Relaxed structures from a DFT study of Cu on Al's site in In3AlAs4 (P-43m)

They can include metastable forms and reference structures, such as a clean host or a free molecule. Learned potentials proposed many of the starting structures, and made any amorphous part.

A periodic cell (Al11As48CuIn36, charge -1, atomic moments summing to 0.7 μB), relaxed in r2SCAN+rVV10:
96
Lattice="5.9727 11.9455 5.9727 5.9727 5.9727 -11.9455 -5.9727 11.9455 -5.9727" pbc="T T T"
In 2.949 17.959 -14.964
In 2.997 23.901 -14.918
As 4.541 13.37 -13.371
As 1.419 16.487 -13.392
As 4.542 19.343 -13.373
As 4.544 25.339 -13.368
In 2.973 14.933 -11.954
Al -0.005 17.91 -11.957
Al -0.005 11.942 -11.936
Al 5.972 11.933 -11.942
Al 5.972 17.915 -11.942
In 2.986 20.909 -11.943
Al 5.972 23.908 -11.942
As 4.548 10.501 -10.517
As 1.426 13.371 -10.511
As 7.399 13.37 -10.514
As -1.432 16.485 -10.516
As 4.541 16.484 -10.515
As 1.423 19.342 -10.52
As 7.4 19.345 -10.514
As 4.542 22.472 -10.514
As 7.396 25.342 -10.516
In 6.02 8.937 -8.982
In 2.99 11.932 -8.964
In 2.986 17.92 -8.957
In 0 20.902 -8.954
In 5.972 20.91 -8.957
In 2.98 23.9 -8.951
In 8.944 23.901 -8.966
In 5.914 26.898 -8.981
In -0.019 14.918 -8.95
In 5.983 14.936 -8.948
In 8.991 17.959 -8.923
As 4.549 7.397 -7.42
As 1.426 10.513 -7.399
As 7.399 10.524 -7.396
As -1.452 13.369 -7.392
As 4.542 13.369 -7.402
As 1.426 16.482 -7.405
As 7.419 16.489 -7.394
As 4.546 19.346 -7.396
As 1.423 22.464 -7.393
As 7.399 22.466 -7.395
As 4.541 25.315 -7.385
Al 0 5.973 -5.971
In 2.991 8.946 -5.985
Al -0.016 11.939 -5.973
Al 5.966 11.938 -5.966
In 2.986 14.928 -5.969
Al 0.004 17.915 -5.974
Al 5.988 17.916 -5.97
In 2.989 20.908 -5.966
In 8.986 20.884 -6.015
In -3.01 14.913 -5.92
In 8.98 14.95 -5.919
As -4.599 13.333 -4.604
As 10.569 16.531 -4.604
As 1.43 7.4 -4.542
As -1.45 10.515 -4.547
As 4.536 10.508 -4.541
As 1.421 13.369 -4.545
As 7.387 13.366 -4.543
As -1.424 16.5 -4.543
As 4.55 16.489 -4.545
As 1.428 19.344 -4.549
As 7.422 19.345 -4.547
As 4.541 22.464 -4.533
In 2.976 5.958 -2.977
In -0.014 8.96 -2.993
In 2.985 11.949 -2.982
In -0.002 14.937 -2.983
In 5.981 14.936 -2.978
In 2.991 17.923 -2.99
In 8.996 17.879 -3.021
In 0.043 20.924 -2.96
In 5.979 20.898 -2.995
In 2.946 23.853 -2.947
As 1.424 4.528 -1.421
As 4.54 7.397 -1.427
As 1.426 10.512 -1.427
As 4.548 13.374 -1.422
As 1.428 16.498 -1.425
As 7.406 16.501 -1.429
As 4.552 19.345 -1.431
As 1.369 22.506 -1.375
Cu 0 0 0.001
In 2.993 8.962 0.014
Al 5.972 11.945 0.021
In 2.986 14.937 0.003
In 8.943 14.926 0.007
In 2.957 20.927 -0.047
As 4.545 10.518 1.449
As 4.541 16.498 1.43
As 7.397 13.374 1.451
In 5.925 14.913 3.015
As 4.603 13.33 4.6

A periodic cell (Al5As24CuIn18, charge -1, atomic moments summing to 0.7 μB), relaxed in r2SCAN+rVV10:
48
Lattice="-5.9727 -5.9727 5.9727 -5.9727 5.9727 5.9727 -5.9727 0 -11.9455" pbc="T T T"
As -7.356 -1.345 -10.499
As -7.429 1.412 -7.4
In -9.013 -3.055 -5.974
Al -11.945 0.007 -5.964
Al -5.992 -0.013 -5.98
In -8.976 3.009 -6.015
As -7.437 -1.456 -4.558
As -4.57 1.433 -4.561
As -10.562 -4.646 -4.549
As -10.518 1.452 -4.538
In -11.962 -3.042 -3.018
In -5.966 -2.962 -2.974
In -8.971 -0.004 -2.994
In -2.974 0.054 -3.001
In -11.972 3.006 -2.983
As -10.551 -1.43 -1.443
As -4.517 -1.415 -1.436
As -16.486 -1.347 -1.377
As -13.393 1.411 -1.445
As -7.393 1.427 -1.443
As -10.509 4.53 -1.409
In -8.977 -2.976 -0.009
Al -11.967 0.006 0.011
Al -5.95 0.016 0.001
Cu -0.021 -0.005 -0.023
In -8.938 2.987 0.012
As -13.389 -1.427 1.433
As -7.405 -1.421 1.415
As -10.519 1.439 1.436
As -4.522 1.438 1.435
As -7.38 4.564 1.438
In -11.942 -2.965 2.98
In -6.028 -3.025 2.991
In -3.003 -0.059 3
In -14.943 0.009 2.994
In -8.948 0.019 2.992
In -5.909 3.038 3.003
As -10.519 -1.401 4.544
As -13.38 1.442 4.546
As -7.376 1.468 4.544
As -7.388 -4.598 4.566
As -4.587 -1.459 4.557
In -8.946 -3.016 5.903
Al -11.935 0.033 5.977
In -8.909 3.037 6.006
As -7.391 -1.458 7.363
As -10.488 1.447 7.408
In -8.955 -0.073 8.94

A periodic cell (Al5As24CuIn18, charge +1, net moment 3 μB), relaxed in HSE06:
48
Lattice="-5.9727 -5.9727 5.9727 -5.9727 5.9727 5.9727 -5.9727 0 -11.9455" pbc="T T T"
As -7.416 1.435 -7.411
In -8.97 -2.999 -5.973
Al -5.989 0 -5.97
In -8.982 2.996 -5.973
As -10.557 -4.598 -4.585
As -7.418 -1.435 -4.539
As -10.52 1.433 -4.54
As -4.549 1.433 -4.544
In -11.953 -3.002 -3.003
In -5.978 -2.988 -2.988
In -8.96 0.001 -2.98
In -3.002 -0.009 -2.985
In -11.941 3 -2.997
In -5.981 2.985 -2.989
As -10.518 -1.44 -1.44
As -4.556 -1.427 -1.422
As -13.394 1.435 -1.443
As -7.405 1.432 -1.428
As -10.524 4.554 -1.43
In -8.966 -2.989 -0.004
Al -11.955 0 -0.014
Al -5.983 0.003 0.015
Cu -0.015 -0.006 0.006
In -8.968 2.98 -0.003
As -13.38 -1.43 1.421
As -7.415 -1.441 1.438
As -1.411 -1.39 1.396
As -10.527 1.431 1.426
As -4.543 1.437 1.446
As -7.412 4.551 1.429
In -5.982 -3.001 2.998
In -14.933 -0.011 2.98
In -8.974 -0.002 2.977
In -2.994 -0.01 2.988
In -5.994 3.002 2.997
As -10.517 -1.436 4.536
As -13.385 1.432 4.538
As -7.417 1.433 4.539
As -7.376 -4.598 4.581
As -4.557 -1.445 4.55
In -8.963 -3.002 5.969
Al -11.947 -0.003 5.968
Al -5.984 0.005 5.975
In -8.956 2.994 5.968
As -7.411 -1.444 7.398
As -10.524 1.432 7.411
In -8.971 -0.009 8.957
As -10.564 -1.377 10.56

A periodic cell (Al5As24CuIn18, net moment 2 μB), relaxed in HSE06:
48
Lattice="-5.9727 -5.9727 5.9727 -5.9727 5.9727 5.9727 -5.9727 0 -11.9455" pbc="T T T"
As -7.413 1.429 -7.41
In -8.973 -3.018 -5.977
Al -5.981 0.005 -5.975
In -8.967 3.014 -6.011
As -10.56 -4.596 -4.591
As -7.421 -1.435 -4.551
As -10.514 1.465 -4.551
As -4.539 1.436 -4.537
In -11.947 -3.02 -3.013
In -5.975 -2.974 -2.989
In -8.967 0.012 -2.995
In -2.983 0.001 -2.973
In -11.961 3.028 -3.014
As -13.382 1.439 -1.463
As -10.523 -1.435 -1.447
As -4.548 -1.428 -1.424
As -16.484 -1.345 -1.41
As -7.4 1.432 -1.433
As -10.517 4.551 -1.434
In -8.963 -2.974 -0.002
Al -11.952 0.015 -0.015
Al -5.971 0.008 0.016
In -8.956 2.991 -0.002
As -13.374 -1.427 1.418
As -1.437 -1.335 1.416
As -10.515 1.435 1.431
As -7.397 4.553 1.437
As -7.399 -1.442 1.45
As -4.542 1.436 1.453
In -11.944 -2.971 2.984
In -5.972 -3.025 3.016
In -14.936 -0.002 2.969
In -8.954 0.012 2.993
In -3.012 -0.032 3.009
In -5.943 3.026 3.006
As -10.507 -1.425 4.55
As -13.385 1.439 4.534
As -7.399 1.466 4.545
As -7.375 -4.596 4.605
As -4.566 -1.443 4.567
In -8.956 -3.012 5.967
Al -11.942 0.014 5.975
Al -5.976 0.02 5.974
In -8.944 3.019 5.996
Cu -5.969 5.907 5.964
As -7.384 -1.445 7.376
As -10.499 1.432 7.413
In -8.935 -0.046 8.934

A periodic cell (Al5As24CuIn18, charge -2), relaxed in HSE06:
48
Lattice="-5.9727 -5.9727 5.9727 -5.9727 5.9727 5.9727 -5.9727 0 -11.9455" pbc="T T T"
Cu -5.971 -0.003 -11.936
As -7.401 1.424 -7.431
In -8.987 2.998 -6.051
Al -5.971 0.009 -5.995
In -8.998 -3.012 -5.923
As -10.566 -4.585 -4.586
As -7.399 -1.42 -4.548
As -4.542 1.437 -4.548
As -10.52 1.451 -4.544
In -11.899 -3.006 -3.021
In -5.969 -2.962 -2.973
In -14.96 -0.073 -2.956
In -8.969 0.013 -3
In -2.95 0.058 -2.961
In -12.022 2.999 -3.008
As -10.52 4.537 -1.451
As -10.526 -1.41 -1.426
As -4.515 -1.428 -1.427
As -13.4 1.424 -1.422
As -7.403 1.441 -1.438
In -8.961 -2.967 -0.002
Al -11.969 0.009 0.011
Al -5.954 0.01 -0.009
In -8.962 3.004 -0.002
As -13.407 -1.431 1.426
As -7.395 -1.413 1.425
As -10.519 1.441 1.437
As -4.519 1.425 1.421
As -7.402 4.535 1.448
In -11.951 -2.964 2.971
In -6.019 -3.009 3.017
In -2.958 -0.072 2.952
In -8.95 0.013 2.997
In -14.969 0.059 2.959
In -5.898 3.001 3.004
As -10.521 -1.419 4.546
As -4.546 -1.433 4.545
As -13.376 1.437 4.546
As -7.399 1.451 4.54
As -7.349 -4.588 4.585
As -4.6 4.587 4.594
In -8.922 -3.015 5.915
Al -11.95 0.008 5.994
Al -5.974 -0.001 5.973
In -8.935 2.998 6.043
As -7.35 4.583 7.349
As -7.403 -1.436 7.397
As -10.517 1.423 7.426

A periodic cell (Al5As24CuIn18, charge +2, net moment 2 μB), relaxed in HSE06:
48
Lattice="-5.9727 -5.9727 5.9727 -5.9727 5.9727 5.9727 -5.9727 0 -11.9455" pbc="T T T"
As -7.366 -1.361 -10.532
In -8.968 -0.004 -8.941
As -7.416 1.443 -7.411
In -8.969 -3.007 -5.992
Al -5.991 0.006 -5.971
In -8.976 2.995 -5.969
As -10.554 -4.614 -4.588
As -4.55 1.445 -4.553
As -7.42 -1.438 -4.544
As -10.51 1.438 -4.539
In -11.956 -3.013 -3.012
In -5.968 -2.978 -2.987
In -8.949 0.003 -2.979
In -3.01 -0.001 -2.997
In -11.923 3.001 -2.992
In -5.974 2.988 -2.986
As -10.515 -1.437 -1.45
As -13.389 1.438 -1.454
As -4.547 -1.414 -1.414
As -16.515 -1.348 -1.374
As -7.394 1.435 -1.424
As -10.52 4.561 -1.422
In -8.961 -2.981 -0.007
Al -11.949 0.006 -0.022
Al -5.975 0.013 0.026
In -8.957 2.983 0.002
As -13.37 -1.423 1.417
As -7.41 -1.432 1.436
As -10.526 1.438 1.422
As -7.394 4.572 1.436
As -4.532 1.443 1.45
In -5.976 -3.001 2.987
In -14.917 -0.024 2.989
In -8.969 0.007 2.972
In -5.986 3.006 2.996
As -10.506 -1.428 4.535
As -4.559 -1.447 4.549
As -13.376 1.437 4.539
As -7.401 1.452 4.547
As -7.355 -4.592 4.591
In -8.959 -3.005 5.967
Al -11.926 0.006 5.966
Al -5.973 0.008 5.973
In -8.938 3.007 5.972
Cu -5.985 5.958 5.97
As -7.399 -1.444 7.386
As -10.51 1.44 7.408
In -8.949 -0.007 8.941

A periodic cell (Al5As24CuIn18, charge +4), relaxed in HSE06:
48
Lattice="-5.9727 -5.9727 5.9727 -5.9727 5.9727 5.9727 -5.9727 0 -11.9455" pbc="T T T"
As -7.424 1.429 -7.409
In -8.953 -3.016 -5.983
Al -6.007 -0.007 -5.966
In -8.975 3 -5.952
As -10.552 -4.66 -4.591
As -4.571 1.442 -4.563
As -7.429 -1.435 -4.535
As -10.52 1.439 -4.546
In -11.959 -3.026 -3.003
In -8.947 0.004 -2.966
In -3.051 -0.02 -3.017
In -11.902 3.014 -2.993
In -5.981 2.976 -2.984
As -10.509 -1.45 -1.455
As -13.382 1.434 -1.455
As -4.575 -1.407 -1.412
As -16.542 -1.329 -1.361
As -7.398 1.438 -1.418
As -10.522 4.581 -1.421
In -8.97 -3 -0.007
Al -11.937 -0.004 -0.036
Al -6.005 0.003 0.034
Cu -0.019 -0.001 0.01
In -8.966 2.974 -0.003
As -7.429 -1.45 1.445
As -13.361 -1.414 1.409
As -1.405 -1.343 1.391
As -10.533 1.437 1.414
As -7.407 4.583 1.424
As -4.557 1.439 1.455
In -5.983 -3.016 2.991
In -14.879 -0.029 3.012
In -8.985 0.003 2.961
In -3.03 0.005 3.01
In -11.946 2.98 2.979
In -6.02 3.021 2.999
As -10.509 -1.433 4.528
As -7.418 1.442 4.543
As -7.379 -4.66 4.597
As -4.577 -1.475 4.568
As -13.364 1.445 4.55
In -8.953 3.012 5.949
In -8.982 -3.011 5.975
Al -11.927 -0.002 5.956
Al -5.985 0.009 5.976
As -7.395 -1.47 7.385
As -10.518 1.431 7.411
In -8.945 0.005 8.934

A periodic cell (Al5As24CuIn18, charge +3, net moment 1 μB), relaxed in HSE06:
48
Lattice="-5.9727 -5.9727 5.9727 -5.9727 5.9727 5.9727 -5.9727 0 -11.9455" pbc="T T T"
As -7.426 1.445 -7.403
In -8.957 -3.027 -5.988
Al -6.007 0.007 -5.967
In -8.967 3.022 -5.963
As -10.559 -4.652 -4.591
As -4.56 1.448 -4.557
As -10.516 1.461 -4.552
As -7.431 -1.439 -4.546
In -11.95 -3.036 -3.01
In -5.969 -2.98 -2.994
In -8.947 0.013 -2.977
In -3.036 -0.018 -3.017
In -11.91 3.026 -3.001
As -10.512 -1.443 -1.46
As -13.38 1.441 -1.468
As -4.564 -1.407 -1.416
As -16.515 -1.313 -1.397
As -7.389 1.436 -1.421
As -10.523 4.58 -1.419
In -8.963 -2.979 -0.004
Al -11.936 0.012 -0.036
Al -5.984 0.009 0.037
In -8.958 2.981 -0.004
As -13.359 -1.403 1.413
As -1.422 -1.311 1.414
As -10.522 1.437 1.42
As -7.395 4.583 1.421
As -7.408 -1.448 1.458
As -4.546 1.444 1.464
In -11.947 -2.978 2.989
In -5.968 -3.035 3.002
In -14.887 -0.02 3.012
In -8.968 0.01 2.976
In -3.03 0.002 3.03
In -6.002 3.023 2.987
As -10.491 -1.434 4.544
As -7.372 -4.652 4.597
As -4.573 -1.467 4.57
As -13.363 1.45 4.55
As -7.4 1.462 4.55
In -8.96 -3.029 5.977
Al -11.914 0.011 5.961
Al -5.974 0.014 5.975
In -8.94 3.027 5.955
Cu -5.977 5.921 5.973
As -7.378 -1.465 7.375
As -10.493 1.442 7.41
In -8.918 -0.014 8.913

A periodic cell (Al5As24CuIn18), relaxed in HSE06:
48
Lattice="-5.9727 -5.9727 5.9727 -5.9727 5.9727 5.9727 -5.9727 0 -11.9455" pbc="T T T"
As -7.47 1.443 -7.39
In -8.998 -3.086 -5.975
Al -6.028 -0.007 -5.979
In -8.989 3.078 -5.981
As -7.458 -1.469 -4.561
As -4.592 1.44 -4.571
As -10.534 1.481 -4.559
As -10.534 -4.702 -4.538
In -11.942 -3.081 -3.01
In -5.982 -2.98 -2.996
In -14.87 -0.048 -3.043
In -8.987 0.008 -3.016
In -3.043 0.015 -3.037
In -11.946 3.072 -3.009
As -10.531 -1.456 -1.468
As -13.361 1.437 -1.477
As -4.569 -1.413 -1.444
As -7.419 1.416 -1.441
As -10.515 4.56 -1.407
In -8.974 -2.98 -0.003
Al -11.937 0.001 -0.014
Al -5.999 -0.005 0.017
In -8.962 2.975 -0.001
As -13.363 -1.412 1.444
As -1.445 -1.272 1.445
As -10.51 1.42 1.44
As -7.416 4.566 1.412
As -7.412 -1.459 1.465
As -4.58 1.44 1.467
In -6.001 -3.082 3.006
In -11.949 -2.977 2.995
In -14.894 0.01 3.034
In -8.946 0.011 3.014
In -3.071 -0.027 3.042
In -5.977 3.072 3.002
As -7.414 -4.698 4.546
As -10.485 -1.455 4.561
As -4.602 -1.495 4.58
As -13.351 1.446 4.567
As -7.395 1.483 4.558
In -8.945 -3.08 5.956
Al -11.912 0.004 5.977
Al -5.982 0.014 5.975
In -8.933 3.081 5.976
Cu -5.984 5.957 5.969
As -7.368 -1.497 7.36
As -10.463 1.446 7.398
As -10.52 -1.283 10.516

A periodic cell (Al5As24CuIn18, charge +1, net moment 1 μB), relaxed in HSE06:
48
Lattice="-5.9727 -5.9727 5.9727 -5.9727 5.9727 5.9727 -5.9727 0 -11.9455" pbc="T T T"
As -7.445 1.441 -7.401
In -8.979 -3.043 -5.98
Al -6.01 0.002 -5.976
In -8.977 3.041 -5.977
As -10.555 -4.646 -4.57
As -7.441 -1.448 -4.556
As -4.563 1.436 -4.552
As -10.525 1.473 -4.553
In -11.957 -3.044 -3.01
In -5.987 -2.984 -2.998
In -8.976 0.004 -2.999
In -3.026 -0.018 -3.011
In -11.936 3.041 -3.003
As -10.528 -1.449 -1.457
As -13.381 1.438 -1.47
As -4.573 -1.424 -1.435
As -7.41 1.422 -1.437
As -10.518 4.56 -1.42
In -8.972 -2.981 -0.003
Al -11.945 0.01 -0.02
Al -5.99 0.004 0.021
In -8.964 2.974 -0.004
As -13.365 -1.421 1.429
As -1.471 -1.321 1.45
As -10.517 1.424 1.435
As -7.411 4.561 1.419
As -7.41 -1.456 1.456
As -4.563 1.44 1.465
In -11.946 -2.981 2.994
In -5.979 -3.047 3.008
In -14.906 -0.015 3.005
In -8.957 0.003 2.998
In -3.059 -0.014 3.042
In -5.988 3.04 2.994
As -13.375 1.439 4.55
As -7.406 1.473 4.549
As -7.395 -4.647 4.578
As -4.591 -1.473 4.582
As -10.495 -1.444 4.556
In -8.956 -3.042 5.976
Al -11.928 0.008 5.971
Al -5.984 0.022 5.975
In -8.953 3.041 5.965
Cu -5.986 5.892 5.975
As -7.376 -1.47 7.366
As -10.489 1.44 7.408
In -8.909 -0.032 8.904
As -10.513 -1.314 10.513

A periodic cell (Al5As24CuIn18, charge +1, net moment 3 μB), relaxed in DD-RSH-CAM:
48
Lattice="-5.9727 -5.9727 5.9727 -5.9727 5.9727 5.9727 -5.9727 0 -11.9455" pbc="T T T"
As -7.412 1.429 -7.411
In -8.964 -2.994 -5.976
Al -5.985 0.002 -5.974
In -8.977 2.991 -5.974
As -10.534 -4.578 -4.565
As -7.41 -1.428 -4.545
As -10.522 1.431 -4.543
As -4.554 1.432 -4.55
In -11.954 -2.998 -3
In -5.981 -2.988 -2.989
In -8.961 -0.001 -2.983
In -3.006 -0.009 -2.99
In -11.939 2.997 -2.993
In -5.98 2.984 -2.987
As -10.522 -1.433 -1.434
As -4.56 -1.425 -1.422
As -13.388 1.43 -1.438
As -7.403 1.428 -1.428
As -10.524 4.554 -1.427
In -8.967 -2.989 -0.004
Al -11.956 -0.001 -0.008
Al -5.984 0.003 0.01
Cu -0.016 -0.005 0.007
In -8.968 2.977 -0.004
As -13.377 -1.43 1.422
As -7.413 -1.435 1.432
As -1.434 -1.41 1.416
As -10.531 1.427 1.425
As -4.548 1.433 1.44
As -7.413 4.551 1.427
In -5.979 -2.996 2.994
In -14.928 -0.011 2.985
In -8.973 -0.003 2.98
In -3.002 -0.01 2.991
In -5.995 2.999 2.994
As -10.523 -1.429 4.543
As -13.38 1.43 4.544
As -7.415 1.431 4.543
As -7.397 -4.578 4.56
As -4.562 -1.441 4.556
In -8.967 -2.997 5.971
Al -11.952 -0.003 5.971
Al -5.984 0.007 5.974
In -8.963 2.989 5.968
As -7.405 -1.439 7.393
As -10.527 1.425 7.411
In -8.963 -0.009 8.954
As -10.543 -1.395 10.541

A periodic cell (Al5As24CuIn18, net moment 2 μB), relaxed in DD-RSH-CAM:
48
Lattice="-5.9727 -5.9727 5.9727 -5.9727 5.9727 5.9727 -5.9727 0 -11.9455" pbc="T T T"
As -7.405 1.424 -7.411
In -8.961 -3.009 -5.972
Al -5.979 0.004 -5.987
In -8.96 3.002 -6.016
As -7.407 -1.42 -4.554
As -4.554 1.435 -4.559
As -10.523 1.467 -4.557
As -10.498 -4.552 -4.526
In -11.939 -3.003 -2.999
In -5.979 -2.978 -2.988
In -8.971 0.014 -3.002
In -3.007 -0.007 -2.998
In -11.971 3.017 -3.001
As -16.439 -1.385 -1.463
As -10.522 -1.415 -1.433
As -4.552 -1.428 -1.426
As -13.373 1.429 -1.445
As -7.396 1.426 -1.436
As -10.515 4.545 -1.426
In -8.962 -2.973 -0.001
Al -11.955 0.014 -0.003
Al -5.969 0.007 0.004
In -8.957 2.978 -0.001
As -13.371 -1.427 1.421
As -7.4 -1.421 1.437
As -10.521 1.428 1.434
As -4.548 1.427 1.435
As -7.401 4.548 1.43
As -1.478 -1.377 1.463
In -11.941 -2.977 2.984
In -5.981 -3.01 3.002
In -14.914 -0.013 2.997
In -8.95 0.014 3
In -3.032 -0.019 3.024
In -5.937 3.014 2.994
As -7.428 -4.557 4.539
As -10.521 -1.413 4.552
As -4.573 -1.442 4.573
As -13.371 1.438 4.556
As -7.392 1.468 4.551
In -8.964 -3.003 5.96
Al -11.944 0.01 5.989
Al -5.975 0.019 5.973
In -8.953 3.008 6.003
Cu -5.973 5.892 5.968
As -7.375 -1.444 7.368
As -10.51 1.428 7.411
In -8.917 -0.027 8.918

A periodic cell (Al5As24CuIn18, charge -1, net moment 1 μB), relaxed in DD-RSH-CAM:
48
Lattice="-5.9727 -5.9727 5.9727 -5.9727 5.9727 5.9727 -5.9727 0 -11.9455" pbc="T T T"
As -7.419 1.428 -7.416
Al -5.986 0.005 -5.999
In -8.971 3.017 -6.018
In -8.974 -3.023 -5.94
As -7.404 -1.419 -4.556
As -4.566 1.438 -4.573
As -10.526 1.467 -4.553
As -10.495 -4.579 -4.515
In -11.913 -3.014 -2.998
In -5.98 -2.975 -2.985
In -14.896 -0.039 -3.015
In -8.977 0.009 -3.008
In -3.008 0.025 -3.017
In -11.989 3.017 -2.995
As -10.527 -1.413 -1.427
As -4.539 -1.423 -1.44
As -13.375 1.423 -1.433
As -7.406 1.429 -1.446
As -10.511 4.543 -1.433
In -8.961 -2.969 -0.002
Al -11.955 0.01 0.01
Al -5.969 0.008 -0.011
Cu -0.002 0.001 0
In -8.96 2.982 -0.003
As -13.383 -1.425 1.436
As -7.396 -1.414 1.426
As -10.513 1.429 1.444
As -4.545 1.423 1.428
As -7.408 4.54 1.431
As -1.453 -1.386 1.452
In -11.94 -2.974 2.983
In -6.007 -3.014 2.996
In -14.911 0.025 3.014
In -8.944 0.009 3.006
In -3.025 -0.037 3.012
In -5.927 3.017 2.992
As -7.424 -4.579 4.513
As -7.392 1.467 4.55
As -4.571 -1.46 4.572
As -10.517 -1.419 4.557
As -13.354 1.438 4.572
In -8.946 -3.022 5.936
Al -11.935 0.006 6
Al -5.974 0.01 5.972
In -8.95 3.018 6.011
As -7.374 -1.461 7.371
As -10.499 1.43 7.415
As -10.496 -1.385 10.493

A periodic cell (Al5As24CuIn18, charge -2), relaxed in DD-RSH-CAM:
48
Lattice="-5.9727 -5.9727 5.9727 -5.9727 5.9727 5.9727 -5.9727 0 -11.9455" pbc="T T T"
As -7.395 1.414 -7.437
In -8.977 2.987 -6.053
Cu -11.945 -5.97 -5.968
Al -5.967 0.01 -6.004
In -8.988 -3.002 -5.921
As -10.545 -4.563 -4.567
As -7.387 -1.407 -4.552
As -4.55 1.434 -4.558
As -10.525 1.453 -4.547
In -11.894 -2.998 -3.011
In -5.97 -2.963 -2.972
In -14.953 -0.079 -2.962
In -8.973 0.011 -3.001
In -2.958 0.062 -2.969
In -12.026 2.988 -2.997
As -10.519 4.537 -1.454
As -10.53 -1.399 -1.413
As -4.511 -1.427 -1.428
As -13.402 1.412 -1.411
As -7.401 1.439 -1.442
In -8.961 -2.966 -0.002
Al -11.97 0.012 0.022
Al -5.951 0.012 -0.021
In -8.961 3.002 -0.004
As -13.409 -1.43 1.425
As -7.391 -1.4 1.411
As -10.518 1.44 1.44
As -4.516 1.414 1.408
As -7.403 4.532 1.451
In -11.95 -2.963 2.97
In -6.023 -2.997 3.008
In -2.967 -0.08 2.958
In -8.948 0.01 2.999
In -14.96 0.062 2.966
In -5.892 2.99 2.994
As -7.395 1.453 4.544
As -7.371 -4.564 4.564
As -10.535 -1.406 4.551
As -4.555 -1.434 4.554
As -13.37 1.434 4.557
As -4.582 4.565 4.578
In -8.931 -3.003 5.913
Al -11.957 0.008 6.004
Al -5.976 0.002 5.973
In -8.944 2.987 6.047
As -7.394 -1.436 7.391
As -10.525 1.414 7.432
As -7.366 4.561 7.367

A periodic cell (Al5As24CuIn18, charge +2, net moment 2 μB), relaxed in DD-RSH-CAM:
48
Lattice="-5.9727 -5.9727 5.9727 -5.9727 5.9727 5.9727 -5.9727 0 -11.9455" pbc="T T T"
In -8.96 -0.005 -8.952
As -7.398 1.438 -7.413
In -8.958 -2.99 -5.981
Al -5.981 0.007 -5.975
In -8.972 2.979 -5.976
As -10.536 -4.565 -4.58
As -4.545 1.438 -4.552
As -7.403 -1.419 -4.544
As -10.514 1.433 -4.544
In -11.95 -2.995 -3.007
In -5.97 -2.982 -2.984
In -8.946 0.002 -2.974
In -3.001 -0.015 -2.99
In -11.93 2.987 -2.994
In -5.975 2.987 -2.99
As -16.512 -1.381 -1.397
As -10.517 -1.423 -1.434
As -4.548 -1.416 -1.412
As -13.387 1.437 -1.441
As -7.386 1.436 -1.42
As -10.523 4.564 -1.429
In -8.959 -2.982 -0.005
Al -11.956 0.009 -0.018
Al -5.966 0.014 0.02
In -8.96 2.983 -0.002
As -13.372 -1.421 1.412
As -7.404 -1.422 1.43
As -1.422 -1.402 1.412
As -10.532 1.436 1.419
As -4.529 1.44 1.443
As -7.395 4.561 1.432
In -5.969 -2.991 2.993
In -14.919 -0.018 2.984
In -8.973 0.002 2.971
In -5.984 2.988 2.996
As -10.519 -1.419 4.54
As -13.373 1.436 4.545
As -7.406 1.433 4.539
As -7.377 -4.565 4.57
As -4.551 -1.428 4.551
In -8.958 -2.996 5.971
Al -11.938 0.004 5.975
Al -5.976 0.004 5.972
In -8.948 2.98 5.971
Cu -5.986 5.961 5.975
As -7.402 -1.427 7.393
As -10.522 1.433 7.411
In -8.959 -0.003 8.952

A periodic cell (Al5As24CuIn18, charge +4), relaxed in DD-RSH-CAM:
48
Lattice="-5.9727 -5.9727 5.9727 -5.9727 5.9727 5.9727 -5.9727 0 -11.9455" pbc="T T T"
As -7.423 1.426 -7.41
In -8.947 -3.011 -5.983
Al -6.005 -0.003 -5.97
In -8.975 3.003 -5.954
As -10.522 -4.649 -4.573
As -4.578 1.443 -4.571
As -7.42 -1.426 -4.54
As -10.521 1.442 -4.546
In -11.956 -3.029 -3.005
In -8.952 0 -2.969
In -3.061 -0.019 -3.023
In -11.903 3.018 -2.991
In -5.979 2.974 -2.98
As -13.377 1.429 -1.452
As -10.515 -1.444 -1.447
As -4.579 -1.408 -1.414
As -16.518 -1.335 -1.386
As -7.397 1.432 -1.416
As -10.521 4.586 -1.417
In -8.97 -3 -0.008
Al -11.94 -0.005 -0.03
Al -6.002 0.002 0.029
Cu -0.022 0 0.012
In -8.966 2.97 -0.003
As -13.358 -1.413 1.413
As -7.422 -1.446 1.438
As -1.437 -1.357 1.418
As -10.534 1.43 1.413
As -7.409 4.588 1.422
As -4.561 1.433 1.453
In -5.982 -3.021 2.992
In -14.873 -0.027 3.019
In -8.978 -0.002 2.964
In -3.04 0.001 3.02
In -11.948 2.976 2.975
In -6.022 3.023 2.995
As -10.515 -1.423 4.534
As -7.415 1.443 4.546
As -7.406 -4.649 4.571
As -4.588 -1.475 4.579
As -13.357 1.445 4.56
In -8.957 3.01 5.95
In -8.986 -3.012 5.973
Al -11.931 -0.002 5.961
Al -5.984 0.018 5.977
As -7.383 -1.472 7.371
As -10.518 1.424 7.411
In -8.931 -0.002 8.926

A periodic cell (Al5As24CuIn18, charge +3, net moment 1 μB), relaxed in DD-RSH-CAM:
48
Lattice="-5.9727 -5.9727 5.9727 -5.9727 5.9727 5.9727 -5.9727 0 -11.9455" pbc="T T T"
As -7.423 1.44 -7.404
In -8.954 -3.022 -5.986
Al -6.003 0.004 -5.977
In -8.964 3.017 -5.966
As -10.536 -4.633 -4.568
As -7.423 -1.429 -4.551
As -4.568 1.443 -4.568
As -10.517 1.461 -4.552
In -11.948 -3.033 -3.007
In -5.972 -2.984 -2.997
In -8.952 0.007 -2.98
In -3.042 -0.016 -3.023
In -11.909 3.026 -2.998
As -13.377 1.438 -1.46
As -10.518 -1.435 -1.448
As -4.567 -1.41 -1.42
As -16.489 -1.324 -1.416
As -7.387 1.43 -1.422
As -10.515 4.581 -1.418
In -8.964 -2.984 -0.005
Al -11.939 0.012 -0.027
Al -5.98 0.008 0.029
In -8.955 2.977 -0.004
As -13.356 -1.405 1.416
As -7.405 -1.441 1.446
As -1.446 -1.33 1.436
As -10.523 1.432 1.42
As -7.397 4.586 1.422
As -4.552 1.44 1.459
In -11.943 -2.982 2.991
In -5.971 -3.032 3
In -14.88 -0.016 3.014
In -8.964 0.007 2.978
In -3.037 0 3.033
In -5.998 3.023 2.987
As -10.5 -1.423 4.548
As -7.4 -4.634 4.577
As -4.585 -1.466 4.58
As -13.355 1.447 4.56
As -7.399 1.462 4.55
In -8.966 -3.025 5.974
Al -11.918 0.01 5.968
Al -5.975 0.021 5.975
In -8.944 3.023 5.955
Cu -5.978 5.927 5.974
As -7.369 -1.464 7.365
As -10.498 1.437 7.413
In -8.906 -0.015 8.907
